Relaxed structures from a DFT study of an ordered monolayer of the alkyne C14H26 (R-C≡CH → RCC* + ½ H2, R = dodecyl) on bare TiN(100)

They can include metastable forms, forms that only their symmetry keeps from distorting, and reference structures, such as a clean host or a free molecule. Many lattices were held, and may come from another functional. Learned potentials proposed many of the starting structures, and made any amorphous part.

A slab (28 C, 50 H, 28 N and 28 Ti atoms), relaxed in rev-vdW-DF2 with the first 28 atoms held:
134
Lattice="-5.7992 7.4561 0 -5.7992 -3.3138 0 0 0 42" pbc="T T F"
Ti -6.214 -1.243 1
N -4.142 -0.829 1
Ti -2.071 -0.414 1
N 0 0 1
N -6.628 0.828 1
Ti -4.557 1.243 1
N -2.485 1.657 1
N -9.113 2.485 1
Ti -7.042 2.9 1
N -4.971 3.314 1
Ti -2.9 3.728 1
Ti -9.527 4.556 1
N -7.456 4.971 1
Ti -5.385 5.385 1
N -6.214 -1.243 3.112
Ti -4.142 -0.829 3.112
N -2.071 -0.414 3.112
Ti 0 0 3.112
Ti -6.628 0.828 3.112
N -4.557 1.243 3.112
Ti -2.485 1.657 3.112
Ti -9.113 2.485 3.112
N -7.042 2.9 3.112
Ti -4.971 3.314 3.112
N -2.9 3.728 3.112
N -9.527 4.557 3.112
Ti -7.456 4.971 3.112
N -5.385 5.385 3.112
Ti -6.229 -1.265 5.209
N -4.139 -0.826 5.25
Ti -2.045 -0.419 5.239
N -6.627 0.828 5.241
Ti -4.532 1.262 5.25
Ti -7.017 2.916 5.209
Ti -2.924 3.707 5.249
Ti -9.53 4.556 5.248
Ti -5.402 5.389 5.236
N -2.485 1.653 5.271
N -9.113 2.482 5.251
N -4.968 3.317 5.273
N -11.592 4.145 5.262
N -7.462 4.966 5.266
N -6.18 -1.186 7.245
Ti -4.131 -0.835 7.246
Ti -6.63 0.831 7.23
Ti -9.131 2.494 7.249
N -7.079 2.85 7.246
N -2.097 -0.471 7.286
N -5.368 5.444 7.286
Ti -0.038 0.038 7.431
N -8.695 0.418 7.427
N -4.554 1.238 7.419
Ti -2.456 1.638 7.391
Ti -4.978 3.318 7.434
N -9.529 4.554 7.418
Ti -7.407 4.932 7.372
C -1.013 0.746 9.278
C -5.953 3.909 9.291
C -1.913 1.38 9.874
C -6.883 4.438 9.935
H -4.728 1.396 10.076
H -9.706 4.155 10.146
H -2.965 3.077 10.596
H -8.078 5.994 10.713
C -2.801 2.013 10.858
C -7.828 4.937 10.934
C -4.169 1.329 11.027
C -9.124 4.119 11.086
H -4.017 0.253 11.233
H -8.872 3.057 11.262
H -6.947 1.461 11.397
H -6.094 7.278 11.562
H -2.279 2.019 11.835
H -5.105 3.046 11.939
H -7.305 4.957 11.911
H -4.404 -1.73 12.036
C -4.984 1.965 12.149
C -9.969 4.663 12.237
C -6.361 1.329 12.328
H -6.244 0.235 12.466
C -11.28 3.92 12.479
H -5.274 6.162 12.666
H -9.118 1.34 12.851
H -2.442 -0.197 12.992
H -4.421 1.892 13.1
H -9.363 4.657 13.165
H -7.274 2.998 13.364
H -6.411 -1.861 13.478
C -7.133 1.909 13.514
C -0.462 0.369 13.655
C -8.49 1.25 13.759
C -1.819 -0.287 13.902
H -8.343 0.162 13.915
H -7.478 6.083 14.067
H -5.432 4.592 14.324
H -4.568 -0.204 14.42
H -6.514 1.812 14.429
H -5.649 -3.011 14.576
H -9.383 2.921 14.804
H -2.702 1.396 14.941
C -9.236 1.834 14.958
C -2.575 0.305 15.092
C -4.791 4.487 15.221
C -3.943 -0.334 15.325
H -3.82 -1.428 15.448
H -4.646 3.397 15.358
H -7.527 4.562 15.8
H -6.678 -0.246 15.851
H -8.602 1.742 15.861
H -1.958 0.201 16.006
H -5.64 6.153 16.311
H -4.788 1.329 16.421
C -5.518 5.059 16.438
C -4.681 0.232 16.538
C -6.884 4.425 16.691
C -6.062 -0.384 16.761
H -6.764 3.33 16.807
H -5.96 -1.479 16.893
H -3.015 3.03 17.286
H -9.63 4.499 17.295
H -4.884 4.929 17.337
H -4.064 0.085 17.445
H -6.896 1.298 17.829
H -7.709 6.083 17.802
C -7.596 4.989 17.921
C -6.799 0.204 17.964
C -2.381 2.901 18.178
C -8.966 4.355 18.164
H -8.876 3.268 18.329
H -2.306 1.818 18.371
H -6.954 4.843 18.809
H -6.182 0.065 18.872
H -2.906 3.358 19.032
H -9.466 4.789 19.044

A slab (28 N and 28 Ti atoms), relaxed in rev-vdW-DF2 with the first 28 atoms held:
56
Lattice="-5.7992 7.4561 0 -5.7992 -3.3138 0 0 0 42" pbc="T T F"
Ti -6.214 -1.243 1
N -4.142 -0.829 1
Ti -2.071 -0.414 1
N 0 0 1
N -6.628 0.828 1
Ti -4.557 1.243 1
N -2.485 1.657 1
N -9.113 2.485 1
Ti -7.042 2.9 1
N -4.971 3.314 1
Ti -2.9 3.728 1
Ti -9.527 4.556 1
N -7.456 4.971 1
Ti -5.385 5.385 1
N -6.214 -1.243 3.112
Ti -4.142 -0.829 3.112
N -2.071 -0.414 3.112
Ti 0 0 3.112
Ti -6.628 0.828 3.112
N -4.557 1.243 3.112
Ti -2.485 1.657 3.112
Ti -9.113 2.485 3.112
N -7.042 2.9 3.112
Ti -4.971 3.314 3.112
N -2.9 3.728 3.112
N -9.527 4.557 3.112
Ti -7.456 4.971 3.112
N -5.385 5.385 3.112
Ti -6.214 -1.243 5.225
N -4.143 -0.828 5.245
Ti -2.072 -0.414 5.225
N 0 0 5.245
N -6.628 0.829 5.245
Ti -4.557 1.243 5.226
N -2.485 1.657 5.245
N -9.113 2.486 5.245
Ti -7.042 2.9 5.225
N -4.971 3.314 5.245
Ti -2.9 3.728 5.226
Ti -9.527 4.557 5.226
N -7.456 4.971 5.245
Ti -5.385 5.385 5.225
Ti -4.142 -0.828 7.242
Ti -0.001 0.001 7.243
Ti -6.628 0.828 7.243
Ti -2.487 1.657 7.242
Ti -9.114 2.486 7.242
Ti -4.971 3.314 7.243
Ti -7.455 4.971 7.243
N -6.213 -1.242 7.398
N -2.072 -0.414 7.399
N -4.557 1.243 7.399
N -7.043 2.9 7.398
N -2.9 3.728 7.399
N -9.527 4.557 7.399
N -5.385 5.386 7.399
